Relaxed structures from a DFT study of Al on In's site next to interstitial H in In2O3 (Ia-3)

They can include metastable forms, forms that only their symmetry keeps from distorting, and reference structures, such as a clean host or a free molecule. Many lattices were held, and may come from another functional. Learned potentials proposed many of the starting structures, and made any amorphous part.

A supercell with the defect (1 Al, 1 H, 31 In and 48 O atoms, charge +1), relaxed in r2SCAN:
81
Lattice="0 10.157 0 0 0 -10.157 -10.157 0 0" pbc="T T T"
In -2.503 2.15 -10.136
In -7.652 2.859 -10.144
O -1.302 8.883 -9.345
O -6.472 1.351 -9.193
O -3.635 3.726 -9.193
O -8.75 6.53 -9.187
O -0.828 1.3 -8.899
O -9.202 3.711 -8.807
O -1.362 6.055 -8.758
O -4.119 6.524 -8.833
O -6.17 8.724 -8.828
O -3.719 0.954 -8.737
O -6.434 4.115 -8.737
O -9.033 9.526 -8.698
In -5.059 2.564 -7.967
In -0.055 7.59 -7.99
H -9.423 10.091 -7.998
In -2.171 10.131 -7.67
In -7.151 0.043 -7.586
In -7.96 5.096 -7.607
In -2.893 5.084 -7.621
In -0.01 2.548 -7.303
In -5.093 7.609 -7.281
O -8.81 0.921 -6.531
O -1.337 4.116 -6.515
O -6.428 6.058 -6.496
O -0.955 8.742 -6.465
O -3.735 9.184 -6.529
O -6.016 1.452 -6.395
O -4.105 3.659 -6.42
O -9.197 6.513 -6.427
O -1.41 1.34 -6.095
O -3.657 6.42 -6.056
O -8.738 3.714 -6.049
O -6.497 8.825 -6.032
In -0.005 0.006 -5.063
In -7.616 2.197 -5.059
In -2.533 2.877 -5.09
In -10.156 5.075 -5.067
In -5.077 5.079 -5.079
In -7.628 7.283 -5.056
In -2.54 7.955 -5.09
In -5.058 10.155 -5.051
O -3.627 1.329 -4.1
O -6.498 3.736 -4.112
O -1.419 6.428 -4.108
O -8.738 8.823 -4.034
O -9.196 1.429 -3.711
O -0.966 3.632 -3.729
O -3.737 4.103 -3.66
O -6.05 6.499 -3.744
O -4.096 8.725 -3.731
O -1.342 9.194 -3.672
O -6.432 0.967 -3.63
O -8.823 6.056 -3.632
In -5.064 2.534 -2.879
In -0.007 7.647 -2.841
In -2.193 5.064 -2.552
In -8.008 0.045 -2.475
In -7.278 5.05 -2.549
In -2.863 10.14 -2.516
In -0.029 2.501 -2.154
In -5.074 7.596 -2.211
O -8.818 4.075 -1.418
O -3.724 6.039 -1.427
O -0.955 6.482 -1.35
O -6.454 9.186 -1.437
O -1.273 0.808 -1.316
O -4.068 1.415 -1.342
O -6.058 3.621 -1.332
O -9.318 8.859 -1.171
O -1.428 3.695 -0.965
O -6.507 6.397 -0.988
O -3.695 8.804 -0.958
O -8.877 1.27 -0.818
Al -0.076 0.025 -0.068
In -7.627 7.947 -0.091
In -5.086 0.003 -0.018
In -5.071 5.06 -0.012
In -0.003 5.079 -0.017
In -2.526 7.297 -0.021

A supercell with the defect (1 Al, 1 H, 31 In and 48 O atoms, charge +1), relaxed in HSE06:
81
Lattice="0 10.157 0 0 0 -10.157 -10.157 0 0" pbc="T T T"
In -2.504 2.15 -10.138
In -7.65 2.861 -10.14
O -1.307 8.88 -9.338
O -6.466 1.352 -9.185
O -3.634 3.727 -9.186
O -8.753 6.539 -9.182
O -0.835 1.307 -8.893
O -9.196 3.721 -8.805
O -1.363 6.06 -8.761
O -4.114 6.524 -8.833
O -6.172 8.729 -8.829
O -3.716 0.959 -8.74
O -6.431 4.112 -8.736
O -9.035 9.526 -8.687
In -5.057 2.565 -7.965
In -0.06 7.588 -7.989
H -9.425 10.095 -7.996
In -2.171 10.135 -7.669
In -7.15 0.046 -7.584
In -7.958 5.098 -7.605
In -2.89 5.083 -7.621
In -0.006 2.55 -7.301
In -5.092 7.609 -7.283
O -8.809 0.925 -6.529
O -1.336 4.109 -6.514
O -6.427 6.064 -6.495
O -0.961 8.743 -6.467
O -3.735 9.178 -6.531
O -6.019 1.451 -6.394
O -4.098 3.66 -6.419
O -9.192 6.51 -6.426
O -1.405 1.34 -6.095
O -8.738 3.715 -6.051
O -3.657 6.418 -6.062
O -6.493 8.825 -6.037
In -0.005 0.006 -5.063
In -7.614 2.199 -5.057
In -2.532 2.873 -5.088
In -5.077 5.078 -5.078
In 0.001 5.074 -5.066
In -7.628 7.284 -5.057
In -2.541 7.952 -5.092
In -5.057 10.155 -5.051
O -3.626 1.327 -4.094
O -6.498 3.737 -4.104
O -1.421 6.424 -4.105
O -8.743 8.822 -4.035
O -9.19 1.426 -3.709
O -0.972 3.631 -3.729
O -3.739 4.095 -3.661
O -6.057 6.497 -3.745
O -4.091 8.724 -3.734
O -1.343 9.186 -3.676
O -6.43 0.973 -3.63
O -8.825 6.062 -3.632
In -5.065 2.533 -2.876
In -0.011 7.644 -2.843
In -2.197 5.061 -2.553
In -8.008 0.041 -2.478
In -7.28 5.05 -2.548
In -2.863 10.136 -2.517
In -0.025 2.502 -2.153
In -5.075 7.595 -2.216
O -8.819 4.075 -1.413
O -3.727 6.043 -1.428
O -0.963 6.479 -1.352
O -6.456 9.18 -1.438
O -1.276 0.813 -1.316
O -4.067 1.41 -1.342
O -6.063 3.621 -1.33
O -9.311 8.857 -1.174
O -1.428 3.692 -0.971
O -6.506 6.396 -0.996
O -3.701 8.803 -0.966
O -8.872 1.274 -0.826
Al -0.077 0.026 -0.068
In -7.622 7.943 -0.093
In -5.087 0.004 -0.02
In -5.07 5.06 -0.012
In -0.005 5.08 -0.017
In -2.53 7.298 -0.024

A supercell with the defect (1 Al, 1 H, 31 In and 48 O atoms, charge +1), relaxed in PBEsol:
81
Lattice="0 10.157 0 0 0 -10.157 -10.157 0 0" pbc="T T T"
In -2.504 2.15 -10.138
In -7.65 2.861 -10.144
O -1.308 8.885 -9.342
O -6.468 1.352 -9.191
O -3.634 3.726 -9.191
O -8.75 6.53 -9.185
O -0.834 1.308 -8.898
O -9.199 3.715 -8.807
O -1.36 6.059 -8.76
O -4.116 6.521 -8.833
O -6.168 8.722 -8.833
O -3.72 0.956 -8.739
O -6.433 4.113 -8.74
O -9.043 9.529 -8.681
In -5.058 2.564 -7.969
In -0.053 7.596 -7.991
H -9.413 10.11 -7.954
In -2.171 10.133 -7.669
In -7.147 0.04 -7.59
In -7.961 5.097 -7.607
In -2.892 5.085 -7.622
In -0.012 2.549 -7.303
In -5.092 7.608 -7.282
O -8.819 0.914 -6.541
O -1.338 4.114 -6.513
O -6.429 6.06 -6.494
O -0.959 8.744 -6.462
O -3.736 9.183 -6.529
O -6.02 1.452 -6.395
O -4.102 3.661 -6.421
O -9.196 6.511 -6.428
O -1.409 1.34 -6.094
O -8.74 3.711 -6.052
O -3.659 6.419 -6.059
O -6.494 8.823 -6.036
In -0.008 0.006 -5.061
In -7.616 2.195 -5.061
In -2.533 2.877 -5.089
In -10.156 5.074 -5.067
In -5.077 5.078 -5.079
In -7.63 7.282 -5.058
In -2.54 7.955 -5.092
In -5.058 10.154 -5.052
O -3.628 1.329 -4.097
O -6.496 3.734 -4.11
O -1.417 6.427 -4.106
O -8.741 8.823 -4.035
O -9.193 1.428 -3.713
O -0.967 3.632 -3.729
O -3.738 4.099 -3.663
O -6.054 6.496 -3.745
O -4.092 8.725 -3.732
O -1.343 9.188 -3.672
O -6.433 0.967 -3.634
O -8.824 6.06 -3.634
In -5.065 2.532 -2.88
In -0.007 7.646 -2.842
In -7.278 5.049 -2.55
In -2.193 5.063 -2.553
In -8.009 0.043 -2.475
In -2.864 10.14 -2.516
In -0.028 2.501 -2.152
In -5.073 7.594 -2.213
O -8.819 4.075 -1.416
O -3.724 6.041 -1.426
O -0.96 6.482 -1.351
O -6.452 9.182 -1.44
O -1.273 0.814 -1.318
O -4.07 1.412 -1.343
O -6.062 3.62 -1.333
O -9.314 8.855 -1.168
O -1.429 3.698 -0.967
O -6.503 6.395 -0.994
O -3.697 8.802 -0.964
O -8.872 1.27 -0.82
Al -0.071 0.025 -0.057
In -7.623 7.942 -0.095
In -5.086 0.001 -0.019
In -5.069 5.058 -0.014
In -0.003 5.081 -0.017
In -2.528 7.296 -0.02

A supercell with the defect (1 Al, 1 H, 31 In and 48 O atoms, charge +1), relaxed in RPBE:
81
Lattice="0 10.157 0 0 0 -10.157 -10.157 0 0" pbc="T T T"
In -2.502 2.147 -10.133
In -7.654 2.859 -10.144
O -1.309 8.893 -9.353
O -6.48 1.345 -9.195
O -3.622 3.731 -9.195
O -8.74 6.521 -9.187
O -0.822 1.313 -8.909
O -9.203 3.705 -8.811
O -4.121 6.533 -8.841
O -6.169 8.71 -8.837
O -3.727 0.95 -8.727
O -6.428 4.117 -8.73
O -1.355 6.056 -8.749
O -9.038 9.528 -8.684
In -5.059 2.564 -7.97
In -0.047 7.597 -7.994
H -9.42 10.102 -7.974
In -2.168 10.128 -7.674
In -7.149 0.039 -7.589
In -7.961 5.098 -7.607
In -2.893 5.086 -7.622
In -0.012 2.548 -7.302
In -5.093 7.61 -7.283
O -8.817 0.918 -6.541
O -1.331 4.12 -6.525
O -6.423 6.057 -6.504
O -0.952 8.735 -6.457
O -3.741 9.187 -6.542
O -6.012 1.461 -6.389
O -4.106 3.651 -6.416
O -9.198 6.526 -6.421
O -1.421 1.334 -6.096
O -3.648 6.416 -6.055
O -8.729 3.72 -6.048
O -6.506 8.829 -6.029
In -0.006 0.009 -5.06
In -7.615 2.195 -5.06
In -2.531 2.878 -5.091
In -10.154 5.075 -5.066
In -5.077 5.079 -5.079
In -7.631 7.284 -5.056
In -2.537 7.957 -5.094
In -5.057 10.155 -5.051
O -3.614 1.323 -4.1
O -6.505 3.74 -4.115
O -1.426 6.424 -4.11
O -8.727 8.833 -4.035
O -9.197 1.442 -3.715
O -0.962 3.62 -3.734
O -3.742 4.104 -3.653
O -6.051 6.506 -3.749
O -4.096 8.715 -3.737
O -1.338 9.195 -3.664
O -6.426 0.963 -3.621
O -8.83 6.059 -3.619
In -5.063 2.532 -2.88
In -0.005 7.651 -2.84
In -2.19 5.064 -2.554
In -8.01 0.05 -2.472
In -7.278 5.046 -2.55
In -2.865 10.14 -2.515
In -5.075 7.594 -2.211
In -0.036 2.496 -2.149
O -6.448 9.185 -1.451
O -8.827 4.073 -1.429
O -3.73 6.036 -1.436
O -1.265 0.803 -1.325
O -4.072 1.423 -1.335
O -6.06 3.606 -1.326
O -0.956 6.491 -1.346
O -9.328 8.849 -1.161
O -1.441 3.703 -0.962
O -6.516 6.387 -0.988
O -3.689 8.807 -0.956
O -8.869 1.257 -0.806
Al -0.074 0.024 -0.063
In -7.63 7.946 -0.1
In -5.069 5.056 -0.014
In -0.002 5.08 -0.018
In -2.526 7.295 -0.019
In -5.088 10.156 -0.017
